Relaxed structures: C2/m AlNbO4(001) on Fm-3m PbS(111)

4 cells of AlNbO4(001) on 6 of PbS(111), with [1-30] along [01-1]; the film is strained by +1.8% and −0.8% in the plane and −0.1% along its normal. The learned potential PET-MAD placed the film on the substrate, for up to three pairs of terminations. DFT then relaxed up to 6 Å on each side of the interface, with the rest of the substrate held and the rest of the film rigid, and the same atoms of each slab alone.

The interface (24 Al, 24 Nb, 96 O, 42 Pb and 42 S atoms), relaxed in r2SCAN+rVV10:
228
Lattice="4.2033 7.2804 0 -8.4066 7.2804 0 0 0 56" pbc="T T F"
Pb -6.301 6.238 6.56
Pb -2.098 6.238 6.56
Pb 2.106 6.238 6.56
S -4.202 5.035 7.872
S 0.001 5.035 7.872
S -4.202 12.315 7.872
S -6.309 8.366 8.079
S -2.106 8.366 8.079
S 2.097 8.366 8.079
Pb -0.003 0.047 9.712
Pb -2.097 3.638 9.718
Pb -4.207 7.328 9.712
Pb -0.003 7.328 9.712
Pb -6.3 10.918 9.718
Pb -2.097 10.918 9.718
S 0.001 2.513 11.386
S -4.202 9.794 11.386
S 0.001 9.794 11.386
S -6.306 5.988 11.481
S -2.103 5.988 11.481
S 2.101 5.988 11.481
Pb -4.203 4.854 13.164
Pb 0 4.854 13.164
Pb -6.305 8.494 13.164
Pb -2.102 8.494 13.164
Pb 2.102 8.494 13.164
Pb -4.203 12.134 13.164
S 0 0 14.88
S -2.102 3.64 14.88
S 2.102 3.64 14.88
S -4.203 7.28 14.88
S 0 7.28 14.88
S -2.102 10.921 14.88
Pb 0 2.427 16.596
Pb -6.305 6.067 16.596
Pb -2.102 6.067 16.596
Pb 2.102 6.067 16.596
Pb -4.203 9.707 16.596
Pb 0 9.707 16.596
S -4.203 4.854 18.312
S 0 4.854 18.312
S -6.305 8.494 18.312
S -2.102 8.494 18.312
S 2.102 8.494 18.312
S -4.203 12.134 18.312
Pb 0 0 20.028
Pb -2.102 3.64 20.028
Pb 2.102 3.64 20.028
Pb -4.203 7.28 20.028
Pb 0 7.28 20.028
Pb -2.102 10.921 20.028
S 0 2.427 21.744
S -6.305 6.067 21.744
S -2.102 6.067 21.744
S 2.102 6.067 21.744
S -4.203 9.707 21.744
S 0 9.707 21.744
Pb -4.203 4.854 23.46
Pb 0 4.854 23.46
Pb -6.305 8.494 23.46
Pb -2.102 8.494 23.46
Pb 2.102 8.494 23.46
Pb -4.203 12.134 23.46
S 0.003 7.242 25.146
S -6.285 10.95 25.123
S -2.116 10.985 25.134
S -2.118 3.756 25.19
S -4.2 7.225 25.223
S -4.221 14.492 25.213
Pb -2.088 6.044 26.838
Pb -6.32 6.094 26.833
Pb 0.023 2.342 26.909
Pb 2.097 6.034 26.852
Pb -0.046 9.62 26.894
Pb -4.207 9.642 26.982
S 2.093 8.489 28.42
S -6.336 8.534 28.548
S -4.094 4.791 28.572
S -4.301 12.093 28.628
S -0.055 4.699 28.764
S -2.089 8.749 28.762
Pb -2.158 3.378 29.872
Pb -2.071 11.065 29.913
Pb -6.329 10.755 30.023
O 1.635 5.309 32.536
O -5.726 8.948 32.539
O 0.031 2.809 32.624
O -4.667 5.281 32.562
O 0.576 8.947 32.556
O -7.325 6.439 32.695
O -1.025 6.435 32.687
O -2.076 10.05 32.7
O -3.044 7.812 32.828
O 3.281 7.825 32.812
O -4.09 11.451 32.796
O -1.974 4.19 32.908
Al -0.093 4.77 32.924
Al -7.445 8.373 32.906
Al -1.139 8.352 32.91
Al -2.197 12.043 32.913
Nb -1.963 2.206 33.182
Nb -3.021 5.857 33.202
Nb 3.3 5.859 33.176
Nb -4.059 9.481 33.195
O 0.045 4.758 34.715
O -7.346 8.417 34.703
O -1.036 8.386 34.71
O -2.099 12.033 34.708
O -2.076 2.154 34.971
O -3.157 5.84 34.988
O 3.17 5.818 34.963
O -4.195 9.457 34.979
Nb -0.115 4.728 36.495
Nb -7.475 8.37 36.488
Nb -1.169 8.366 36.491
Nb -2.221 12.006 36.492
O -0.09 2.762 36.685
O -1.141 6.399 36.682
O -2.192 10.041 36.679
O -3.242 13.684 36.674
Al -1.944 2.211 36.816
Al -2.997 5.854 36.822
Al 3.311 5.854 36.814
Al -4.046 9.492 36.822
O -2.14 4.129 37.039
O -3.189 7.772 37.047
O 3.117 7.77 37.042
O -4.24 11.412 37.042
O -4.744 5.308 37.08
O 1.566 5.311 37.079
O -5.794 8.949 37.076
O 0.512 8.95 37.075
O -1.84 2.238 38.791
O -0.27 4.689 38.764
O -2.891 5.878 38.791
O -7.626 8.329 38.764
O -1.321 8.329 38.764
O -3.942 9.518 38.791
O -2.372 11.969 38.764
O -4.992 13.158 38.791
Al -2.025 4.155 39.003
Al -3.076 7.796 39.003
Al 3.229 7.796 39.003
Al -4.127 11.436 39.003
O -3.889 3.611 39.175
O -4.939 7.251 39.175
O 1.366 7.251 39.175
O -5.99 10.891 39.175
Nb -4.91 5.287 39.376
Nb 1.395 5.287 39.376
Nb -5.96 8.927 39.376
Nb 0.345 8.927 39.376
O -1.868 4.179 40.83
O -2.919 7.819 40.83
O 3.386 7.819 40.83
O -3.97 11.459 40.83
O -5.048 5.243 41.164
O 1.257 5.243 41.164
O -6.099 8.883 41.164
O 0.206 8.883 41.164
Nb -2.003 4.13 42.618
Nb -3.054 7.77 42.618
Nb 3.251 7.77 42.618
Nb -4.105 11.411 42.618
O -1.975 2.166 42.818
O -3.026 5.806 42.818
O 3.279 5.806 42.818
O -4.077 9.446 42.818
Al -4.891 5.269 42.992
Al 1.414 5.269 42.992
Al -5.941 8.909 42.992
Al 0.363 8.909 42.992
O -4.024 3.54 43.204
O -0.341 4.734 43.231
O -5.074 7.18 43.204
O 1.231 7.18 43.204
O -7.697 8.374 43.231
O -1.392 8.374 43.231
O -6.125 10.82 43.204
O -2.442 12.015 43.231
O -2.173 4.107 44.926
O -3.224 7.748 44.926
O 3.081 7.748 44.926
O -4.274 11.388 44.926
O -4.776 5.288 44.95
O 1.529 5.288 44.95
O -5.827 8.928 44.95
O 0.478 8.928 44.95
Al -3.92 3.567 45.175
Al -4.971 7.207 45.175
Al 1.334 7.207 45.175
Al -6.022 10.847 45.175
O 0.527 3.017 45.31
O -6.829 6.657 45.31
O -0.524 6.657 45.31
O -1.575 10.298 45.31
Nb 0.555 1.051 45.503
Nb -0.495 4.692 45.503
Nb -1.546 8.332 45.503
Nb -2.597 11.972 45.503
O -3.776 3.607 47.023
O -4.827 7.248 47.023
O 1.478 7.248 47.023
O -5.878 10.888 47.023
O 0.423 1.021 47.285
O -0.628 4.661 47.285
O -1.679 8.301 47.285
O -2.73 11.942 47.285
Nb -3.898 3.571 48.811
Nb -4.949 7.212 48.811
Nb 1.356 7.212 48.811
Nb -6 10.852 48.811
Al 0.529 1.038 49.075
Al -0.522 4.679 49.075
Al -1.573 8.319 49.075
Al -2.624 11.959 49.075
O -4.93 5.244 49.188
O 1.375 5.243 49.188
O -5.981 8.884 49.188
O 0.324 8.884 49.188
O 0.417 2.985 49.32
O -6.938 6.625 49.32
O -0.633 6.625 49.32
O -1.684 10.266 49.32
O -2.24 4.122 49.451
O -3.29 7.762 49.451
O 3.015 7.762 49.451
O -4.341 11.402 49.451

The strained slab of C2/m AlNbO4(001) alone (24 Al, 24 Nb and 96 O atoms), relaxed in r2SCAN+rVV10:
144
Lattice="4.2033 7.2804 0 -8.4066 7.2804 0 0 0 30.24" pbc="T T F"
O -4.682 5.303 6.668
O 1.623 5.303 6.668
O -5.733 8.944 6.669
O 0.572 8.944 6.668
O 0.016 2.797 6.793
O -7.34 6.437 6.793
O -1.035 6.437 6.793
O -2.086 10.078 6.793
O -1.992 4.181 6.93
O -3.043 7.821 6.93
O 3.262 7.821 6.93
O -4.094 11.461 6.93
Al -0.099 4.745 7.038
Al -7.455 8.385 7.038
Al -1.15 8.385 7.038
Al -2.201 12.025 7.038
Nb -1.972 2.213 7.304
Nb -3.023 5.853 7.305
Nb 3.282 5.853 7.305
Nb -4.074 9.494 7.305
O 0.004 4.76 8.833
O -7.352 8.401 8.833
O -1.047 8.401 8.833
O -2.098 12.041 8.833
O -2.094 2.179 9.093
O -3.145 5.82 9.093
O 3.16 5.819 9.093
O -4.196 9.46 9.093
Nb -0.128 4.729 10.615
Nb -7.484 8.37 10.615
Nb -1.179 8.37 10.615
Nb -2.229 12.01 10.615
O -0.099 2.764 10.805
O -1.15 6.404 10.805
O -2.201 10.044 10.805
O -3.252 13.684 10.805
Al -1.954 2.215 10.936
Al -3.005 5.855 10.936
Al 3.3 5.855 10.936
Al -4.056 9.495 10.936
O -2.148 4.133 11.164
O -4.751 5.312 11.2
O 1.554 5.312 11.2
O -3.198 7.773 11.164
O 3.106 7.773 11.164
O -5.801 8.952 11.2
O 0.504 8.952 11.2
O -4.25 11.413 11.164
O -1.848 2.241 12.914
O -0.278 4.692 12.887
O -2.898 5.881 12.914
O -7.634 8.332 12.887
O -1.329 8.332 12.887
O -3.949 9.521 12.914
O -2.379 11.973 12.887
O -5 13.162 12.914
Al -2.033 4.159 13.125
Al -3.084 7.799 13.125
Al 3.221 7.799 13.125
Al -4.135 11.439 13.125
O -3.897 3.614 13.297
O -4.947 7.254 13.297
O 1.358 7.254 13.297
O -5.998 10.894 13.297
Nb -4.917 5.29 13.499
Nb 1.388 5.29 13.499
Nb -5.968 8.93 13.499
Nb 0.337 8.93 13.499
O -1.876 4.182 14.952
O -2.927 7.822 14.952
O 3.378 7.822 14.952
O -3.977 11.462 14.952
O -5.056 5.247 15.287
O 1.249 5.246 15.287
O -6.107 8.887 15.287
O 0.198 8.887 15.287
Nb -2.011 4.133 16.74
Nb -3.062 7.774 16.74
Nb 3.243 7.774 16.74
Nb -4.113 11.414 16.74
O -1.983 2.169 16.94
O -3.034 5.809 16.94
O 3.271 5.809 16.94
O -4.085 9.449 16.94
Al -4.899 5.272 17.114
Al 1.407 5.272 17.114
Al -5.949 8.912 17.114
Al 0.356 8.912 17.114
O -4.031 3.543 17.326
O -5.082 7.183 17.326
O 1.223 7.183 17.326
O -6.133 10.823 17.326
O -0.349 4.737 17.353
O -7.704 8.378 17.353
O -1.399 8.378 17.353
O -2.45 12.018 17.353
O -2.181 4.111 19.048
O -3.231 7.751 19.048
O 3.073 7.751 19.048
O -4.282 11.391 19.048
O -4.784 5.291 19.072
O 1.521 5.291 19.072
O -5.835 8.931 19.072
O 0.47 8.931 19.072
Al -3.928 3.57 19.297
Al -4.979 7.21 19.297
Al 1.326 7.21 19.297
Al -6.03 10.85 19.297
O 0.519 3.021 19.432
O -6.836 6.661 19.432
O -0.532 6.661 19.432
O -1.582 10.301 19.432
Nb 0.548 1.055 19.625
Nb -0.503 4.695 19.625
Nb -1.554 8.335 19.625
Nb -2.605 11.975 19.625
O -3.784 3.611 21.145
O -4.835 7.251 21.145
O 1.47 7.251 21.145
O -5.886 10.891 21.145
O 0.415 1.024 21.408
O -0.636 4.664 21.408
O -1.687 8.305 21.408
O -2.737 11.945 21.408
Nb -3.906 3.575 22.933
Nb -4.957 7.215 22.933
Nb 1.348 7.215 22.933
Nb -6.007 10.855 22.933
Al 0.521 1.042 23.197
Al -0.53 4.682 23.197
Al -1.581 8.322 23.197
Al -2.631 11.962 23.197
O -4.938 5.247 23.311
O 1.367 5.247 23.311
O -5.989 8.887 23.311
O 0.316 8.887 23.311
O 0.41 2.989 23.442
O -6.946 6.629 23.442
O -0.641 6.629 23.442
O -1.692 10.269 23.442
O -2.247 4.125 23.573
O -3.298 7.765 23.573
O 3.007 7.765 23.573
O -4.349 11.405 23.573
